Relaxed structures: Fd-3m ZnAl2O4(110) on Pm-3m PbTiO3(110)

1 cell of ZnAl2O4(110) on 2 of PbTiO3(110), with [1-10] along [1-10]; the film is strained by −2.5% and −2.5% in the plane and +1.8% along its normal. The learned potential PET-MAD placed the film on the substrate, for up to three pairs of terminations. DFT then relaxed up to 6 Å on each side of the interface, with the rest of the substrate held and the rest of the film rigid, and the same atoms of each slab alone.

The interface (28 Al, 98 O, 14 Pb, 14 Ti and 14 Zn atoms), relaxed in r2SCAN+rVV10:
168
Lattice="0 5.5573 0 -7.8592 0 0 0 0 53.76" pbc="T T F"
O -5.882 3.833 6.741
O -1.952 3.833 6.741
Pb -7.841 4.952 7.199
Pb -3.912 4.952 7.199
O -7.85 2.857 8.195
O -3.921 2.857 8.195
Ti -5.879 2.837 8.374
Ti -1.95 2.837 8.374
O -5.886 1.226 9.351
O -1.956 1.226 9.351
O -5.897 4.083 9.647
O -1.967 4.083 9.647
Ti -5.807 0.149 10.85
Ti -1.877 0.149 10.85
O -3.938 5.512 10.989
O -0.008 5.512 10.989
Pb -7.815 3.034 11.067
Pb -3.885 3.034 11.067
O -5.894 1.389 12.309
O -1.965 1.389 12.309
O -5.894 4.168 12.309
O -1.965 4.168 12.309
Pb -3.93 0 13.698
Pb 0 0 13.698
Ti -5.894 2.779 13.698
O -3.93 2.779 13.698
Ti -1.965 2.779 13.698
O 0 2.779 13.698
O -5.894 1.389 15.088
O -1.965 1.389 15.088
O -5.894 4.168 15.088
O -1.965 4.168 15.088
Ti -5.894 0 16.477
O -3.93 0 16.477
Ti -1.965 0 16.477
O 0 0 16.477
Pb -3.93 2.779 16.477
Pb 0 2.779 16.477
O -5.894 1.389 17.866
O -1.965 1.389 17.866
O -5.894 4.168 17.866
O -1.965 4.168 17.866
Pb -3.93 0 19.256
Pb 0 0 19.256
Ti -5.894 2.779 19.256
O -3.93 2.779 19.256
Ti -1.965 2.779 19.256
O 0 2.779 19.256
O -5.921 4.22 20.629
O -1.982 4.227 20.607
O -5.959 1.445 20.678
O -1.959 1.453 20.663
Pb -7.843 2.608 21.934
O -0.013 0.033 22.017
O -3.978 0.108 21.978
Pb -3.781 2.618 22
Ti -5.844 5.479 22.024
Ti -1.872 5.511 22.093
O -1.987 1.46 23.386
O -2.134 4.172 23.36
O -5.934 1.415 23.481
O -5.791 4.189 23.466
Ti -5.952 2.726 24.671
Ti -1.809 2.803 24.785
O -7.83 2.913 24.817
Pb -3.918 5.225 24.799
O -3.968 2.813 24.946
Pb -0.032 5.395 25.595
O -2.052 4.311 26.01
O -2.1 1.654 26.253
O -5.733 1.894 26.484
O -5.775 4.621 26.469
Al -3.827 2.033 26.609
Al -5.851 0.474 27.812
O -3.969 0.667 27.83
Al -5.933 3.328 27.83
Zn -2.748 4.703 27.791
O -7.708 0.431 27.851
Zn -0.983 1.967 27.888
O -3.98 3.197 27.929
O -7.728 3.441 27.918
O -5.751 1.901 29.079
O -5.951 4.705 29.1
Al -7.833 4.696 29.247
Al -3.922 1.926 29.349
O -2.059 1.923 29.48
O -1.842 4.71 29.463
O -0.059 0.378 30.734
Al -1.932 0.535 30.748
Zn -6.796 1.925 30.72
Al -1.933 3.316 30.749
Zn -4.955 4.702 30.745
O -3.822 0.684 30.754
O -3.822 3.163 30.765
O -0.061 3.47 30.754
O -2.039 1.923 32.016
O -1.844 4.705 32.016
Al -3.906 1.925 32.196
Al -7.837 4.704 32.197
O -5.774 1.926 32.377
O -5.969 4.702 32.377
O -7.755 0.387 33.647
Al -5.872 0.535 33.647
O -3.987 0.684 33.648
Zn -1.014 1.931 33.648
O -3.996 3.155 33.647
Al -5.871 3.314 33.647
O -7.746 3.474 33.647
Zn -2.87 4.698 33.648
O -5.773 1.927 34.918
O -5.969 4.702 34.918
Al -3.907 1.925 35.099
Al -7.836 4.703 35.098
O -2.04 1.923 35.279
O -1.844 4.705 35.279
O -0.066 0.376 36.549
Al -1.942 0.535 36.549
O -3.817 0.695 36.549
Zn -6.799 1.919 36.55
O -3.826 3.166 36.549
Al -1.942 3.314 36.549
O -0.058 3.463 36.549
Zn -4.944 4.71 36.549
O -2.039 1.923 37.82
O -1.844 4.705 37.82
Al -3.906 1.925 38
Al -7.837 4.704 38.001
O -5.774 1.926 38.181
O -5.969 4.702 38.181
O -7.755 0.387 39.451
Al -5.872 0.535 39.451
O -3.987 0.684 39.451
Zn -1.014 1.931 39.451
O -3.996 3.155 39.451
Al -5.871 3.314 39.451
O -7.746 3.474 39.451
Zn -2.87 4.698 39.452
O -5.773 1.927 40.722
O -5.969 4.702 40.722
Al -3.907 1.925 40.903
Al -7.836 4.703 40.902
O -2.04 1.923 41.083
O -1.844 4.705 41.083
O -3.822 0.669 42.328
Zn -6.881 1.925 42.291
O -3.822 3.181 42.326
O -0.062 0.358 42.355
Al -1.92 0.549 42.362
Al -1.92 3.301 42.362
O -0.063 3.491 42.354
Zn -4.983 4.704 42.37
O -1.852 4.703 43.625
Al -3.889 1.925 43.704
O -2.062 1.925 43.652
O -5.735 1.923 43.849
Al -0.026 4.706 43.924
O -5.956 4.708 44.092
Al -6.003 0.659 45.135
Al -6.003 3.195 45.128
Zn -2.931 4.701 45.12
O -7.746 0.464 45.187
O -4.075 0.622 45.21
O -4.08 3.227 45.199
O -7.744 3.388 45.185
Zn -1.036 1.928 45.683
Al -3.922 1.93 46.449
O -5.727 1.928 46.488
O -2.353 1.947 47.037

The strained slab of Fd-3m ZnAl2O4(110) alone (28 Al, 56 O and 14 Zn atoms), relaxed in r2SCAN+rVV10:
98
Lattice="0 5.5573 0 -7.8592 0 0 0 0 34.56" pbc="T T F"
O -2.358 1.937 6.799
O -5.732 1.929 7.333
Al -3.93 1.929 7.376
Zn -1.052 1.928 8.16
O -7.755 0.466 8.642
O -4.081 0.626 8.623
O -4.082 3.228 8.627
O -7.754 3.389 8.644
Al -6.013 0.661 8.687
Al -6.014 3.195 8.689
Zn -2.931 4.705 8.7
O -5.965 4.707 9.733
Al -0.032 4.707 9.904
O -5.743 1.927 9.969
Al -3.896 1.927 10.114
O -2.065 1.927 10.171
O -1.859 4.706 10.203
O -0.066 0.361 11.472
Al -1.923 0.55 11.466
O -3.825 0.674 11.496
Zn -6.881 1.927 11.536
O -3.825 3.18 11.498
Al -1.923 3.303 11.467
O -0.067 3.492 11.473
Zn -4.986 4.706 11.454
O -2.042 1.925 12.746
O -1.846 4.707 12.747
Al -3.909 1.926 12.927
Al -7.839 4.705 12.928
O -5.776 1.928 13.107
O -5.972 4.704 13.108
O -7.758 0.389 14.378
Al -5.874 0.537 14.378
O -3.99 0.686 14.378
Zn -1.017 1.933 14.378
O -3.998 3.156 14.377
Al -5.874 3.316 14.378
O -7.749 3.475 14.377
Zn -2.872 4.7 14.378
O -5.776 1.928 15.649
O -5.972 4.704 15.648
Al -3.909 1.927 15.83
Al -7.838 4.705 15.829
O -2.042 1.925 16.01
O -1.847 4.707 16.009
O -0.069 0.378 17.279
Al -1.944 0.537 17.28
O -3.819 0.697 17.279
Zn -6.802 1.921 17.28
O -3.828 3.167 17.28
Al -1.944 3.316 17.28
O -0.06 3.465 17.28
Zn -4.946 4.712 17.28
O -2.042 1.925 18.55
O -1.846 4.707 18.55
Al -3.909 1.926 18.73
Al -7.839 4.705 18.732
O -5.776 1.928 18.911
O -5.972 4.704 18.912
O -7.758 0.389 20.182
Al -5.874 0.537 20.182
O -3.99 0.686 20.182
Zn -1.017 1.933 20.182
O -3.998 3.156 20.181
Al -5.874 3.316 20.182
O -7.749 3.475 20.181
Zn -2.872 4.7 20.182
O -5.776 1.928 21.452
O -5.972 4.704 21.452
Al -3.909 1.927 21.634
Al -7.838 4.705 21.632
O -2.042 1.925 21.813
O -1.847 4.707 21.813
Zn -6.884 1.927 23.021
O -0.065 0.36 23.085
Al -1.922 0.551 23.093
O -3.825 0.67 23.058
O -3.824 3.183 23.056
Al -1.923 3.303 23.093
O -0.065 3.493 23.084
Zn -4.985 4.706 23.1
Al -3.892 1.927 24.435
O -2.065 1.927 24.382
O -1.854 4.705 24.356
O -5.737 1.925 24.579
Al -0.028 4.708 24.654
O -5.959 4.71 24.823
O -7.749 0.466 25.918
O -4.077 0.624 25.941
Al -6.006 0.66 25.865
Al -6.005 3.197 25.859
O -4.083 3.229 25.93
O -7.747 3.39 25.915
Zn -2.934 4.703 25.85
Zn -1.039 1.93 26.414
O -5.73 1.93 27.218
Al -3.925 1.932 27.18
O -2.356 1.949 27.768
